Relaxed surfaces of TiCu (P4/nmm)

Miller indices refer to the conventional cell with roughly a = 3.1 Å, c = 5.9 Å. A slab's termination, or an adsorbate's site, needn't be the most stable one. Unless it was free, the lattice is the bulk crystal's, which may come from another functional.

A (001) slab (4 Cu and 4 Ti atoms), relaxed in r2SCAN:
8
Lattice="3.1004 0 0 0 3.1004 0 0 0 25.1544" pbc="T T F"
Cu 2.325 2.325 7.32
Ti 0.775 0.775 8.755
Ti 2.325 2.325 10.494
Cu 0.775 0.775 11.943
Cu 2.325 2.325 13.211
Ti 0.775 0.775 14.66
Ti 2.325 2.325 16.4
Cu 0.775 0.775 17.835

A (001) slab with H2O added as an adsorbate (16 Cu, 2 H, 1 O and 16 Ti atoms), relaxed in r2SCAN with the first 16 atoms held:
35
Lattice="6.2007 0 0 0 6.2007 0 0 0 25.1544" pbc="T T F"
Cu 2.325 2.325 6.07
Cu 5.426 2.325 6.07
Cu 2.325 5.426 6.07
Cu 5.426 5.426 6.07
Ti 0.775 0.775 7.505
Ti 3.875 0.775 7.505
Ti 0.775 3.875 7.505
Ti 3.875 3.875 7.505
Ti 2.325 2.325 9.244
Ti 5.426 2.325 9.244
Ti 2.325 5.426 9.244
Ti 5.426 5.426 9.244
Cu 0.775 0.775 10.693
Cu 3.875 0.775 10.693
Cu 0.775 3.875 10.693
Cu 3.875 3.875 10.693
Cu 2.323 2.322 11.956
Cu 5.428 2.323 11.965
Cu 2.323 5.429 11.958
Cu 5.428 5.428 11.967
Ti 0.783 0.776 13.418
Ti 3.866 0.777 13.409
Ti 0.787 3.874 13.407
Ti 3.868 3.874 13.405
Ti 5.424 2.338 15.128
Ti 5.423 5.414 15.121
Ti 2.332 2.331 15.168
Ti 2.333 5.42 15.161
Cu 3.995 0.77 16.555
Cu 0.765 3.892 16.562
Cu 3.884 3.88 16.572
Cu 0.635 0.753 16.694
H 2.049 1.624 18.647
H 2.088 0.092 18.709
O 1.476 0.842 18.675

A (001) slab with H2O added as an adsorbate (16 Cu, 2 H, 1 O and 16 Ti atoms), relaxed in r2SCAN with the first 16 atoms held:
35
Lattice="6.2007 0 0 0 6.2007 0 0 0 25.1544" pbc="T T F"
Cu 2.325 2.325 6.07
Cu 5.426 2.325 6.07
Cu 2.325 5.426 6.07
Cu 5.426 5.426 6.07
Ti 0.775 0.775 7.505
Ti 3.875 0.775 7.505
Ti 0.775 3.875 7.505
Ti 3.875 3.875 7.505
Ti 2.325 2.325 9.244
Ti 5.426 2.325 9.244
Ti 2.325 5.426 9.244
Ti 5.426 5.426 9.244
Cu 0.775 0.775 10.693
Cu 3.875 0.775 10.693
Cu 0.775 3.875 10.693
Cu 3.875 3.875 10.693
Cu 2.325 2.324 11.963
Cu 5.426 2.323 11.968
Cu 2.325 5.427 11.955
Cu 5.426 5.428 11.959
Ti 0.782 0.766 13.411
Ti 3.868 0.766 13.411
Ti 0.78 3.884 13.408
Ti 3.87 3.884 13.408
Ti 2.325 2.337 15.136
Ti 5.426 2.325 15.123
Ti 2.325 5.417 15.178
Ti 5.426 5.419 15.159
Cu 0.705 0.832 16.609
Cu 3.946 0.832 16.609
Cu 0.739 3.826 16.569
Cu 3.912 3.826 16.569
H 1.568 5.698 18.83
H 3.082 5.698 18.83
O 2.325 0.095 18.899

A (001) slab with NH3 added as an adsorbate (16 Cu, 3 H, 1 N and 16 Ti atoms), relaxed in r2SCAN with the first 16 atoms held:
36
Lattice="6.2007 0 0 0 6.2007 0 0 0 25.1544" pbc="T T F"
Cu 2.325 2.325 6.07
Cu 5.426 2.325 6.07
Cu 2.325 5.426 6.07
Cu 5.426 5.426 6.07
Ti 0.775 0.775 7.505
Ti 3.875 0.775 7.505
Ti 0.775 3.875 7.505
Ti 3.875 3.875 7.505
Ti 2.325 2.325 9.244
Ti 5.426 2.325 9.244
Ti 2.325 5.426 9.244
Ti 5.426 5.426 9.244
Cu 0.775 0.775 10.693
Cu 3.875 0.775 10.693
Cu 0.775 3.875 10.693
Cu 3.875 3.875 10.693
Cu 2.319 2.318 11.963
Cu 5.432 2.319 11.961
Cu 2.319 5.432 11.963
Cu 5.432 5.432 11.961
Ti 0.773 0.775 13.435
Ti 3.878 0.775 13.403
Ti 0.773 3.875 13.403
Ti 3.876 3.875 13.395
Ti 2.337 2.337 15.132
Ti 5.413 2.338 15.14
Ti 2.337 5.414 15.132
Ti 5.413 5.413 15.14
Cu 3.859 0.775 16.535
Cu 0.784 3.875 16.536
Cu 3.863 3.875 16.566
Cu 0.794 0.775 16.653
N 0.743 0.775 18.722
H 5.982 0.775 19.047
H 1.209 1.6 19.086
H 1.209 6.151 19.086

A (001) slab with NH3 added as an adsorbate (16 Cu, 3 H, 1 N and 16 Ti atoms), relaxed in r2SCAN with the first 16 atoms held:
36
Lattice="6.2007 0 0 0 6.2007 0 0 0 25.1544" pbc="T T F"
Cu 2.325 2.325 6.07
Cu 5.426 2.325 6.07
Cu 2.325 5.426 6.07
Cu 5.426 5.426 6.07
Ti 0.775 0.775 7.505
Ti 3.875 0.775 7.505
Ti 0.775 3.875 7.505
Ti 3.875 3.875 7.505
Ti 2.325 2.325 9.244
Ti 5.426 2.325 9.244
Ti 2.325 5.426 9.244
Ti 5.426 5.426 9.244
Cu 0.775 0.775 10.693
Cu 3.875 0.775 10.693
Cu 0.775 3.875 10.693
Cu 3.875 3.875 10.693
Cu 2.325 2.32 11.961
Cu 5.426 2.315 11.962
Cu 2.325 5.431 11.96
Cu 5.426 5.436 11.961
Ti 0.782 0.775 13.419
Ti 3.869 0.775 13.419
Ti 0.774 3.876 13.397
Ti 3.876 3.876 13.397
Ti 5.426 2.332 15.144
Ti 2.325 2.365 15.137
Ti 2.325 5.387 15.14
Ti 5.426 5.419 15.147
Cu 0.736 0.779 16.59
Cu 3.914 0.779 16.59
Cu 0.746 3.872 16.568
Cu 3.905 3.872 16.568
N 2.325 0.736 18.578
H 2.325 5.97 18.885
H 1.508 1.203 18.963
H 3.143 1.203 18.963
